Relaxed structures: Fm-3m Al(110) on Cmm2 V2MoO8(010)

4 cells of Al(110) on 3 of V2MoO8(010), with [001] along [001]; the film is strained by +0.5% and −2.6% in the plane and +1.0% along its normal. The learned potential PET-MAD placed the film on the substrate, for up to three pairs of terminations. DFT then relaxed up to 6 Å on each side of the interface, with the rest of the substrate held and the rest of the film rigid, and the same atoms of each slab alone.

The strained slab of Fm-3m Al(110) alone (Al36), relaxed in r2SCAN+rVV10:
36
Lattice="0 3.9991 0 -10.9626 0 0 0 0 25.6" pbc="T T F"
Al -8.674 1.532 7.147
Al -5.933 1.532 7.146
Al -3.193 1.533 7.147
Al -0.452 1.532 7.147
Al -10.044 3.533 8.456
Al -7.304 3.533 8.456
Al -4.563 3.533 8.456
Al -1.822 3.533 8.456
Al -8.674 1.533 9.922
Al -5.934 1.533 9.922
Al -3.193 1.533 9.922
Al -0.452 1.533 9.922
Al -10.045 3.532 11.319
Al -7.304 3.532 11.319
Al -4.563 3.532 11.319
Al -1.823 3.532 11.319
Al -8.675 1.533 12.792
Al -5.934 1.533 12.792
Al -3.193 1.533 12.792
Al -0.453 1.533 12.792
Al -10.045 3.532 14.243
Al -7.304 3.532 14.243
Al -4.563 3.532 14.243
Al -1.823 3.532 14.243
Al -8.674 1.533 15.623
Al -5.933 1.533 15.623
Al -3.193 1.533 15.623
Al -0.452 1.533 15.623
Al -10.046 3.533 17.1
Al -7.305 3.533 17.1
Al -4.564 3.533 17.1
Al -1.824 3.533 17.1
Al -8.676 1.535 18.438
Al -5.935 1.535 18.438
Al -3.195 1.535 18.438
Al -0.454 1.535 18.438
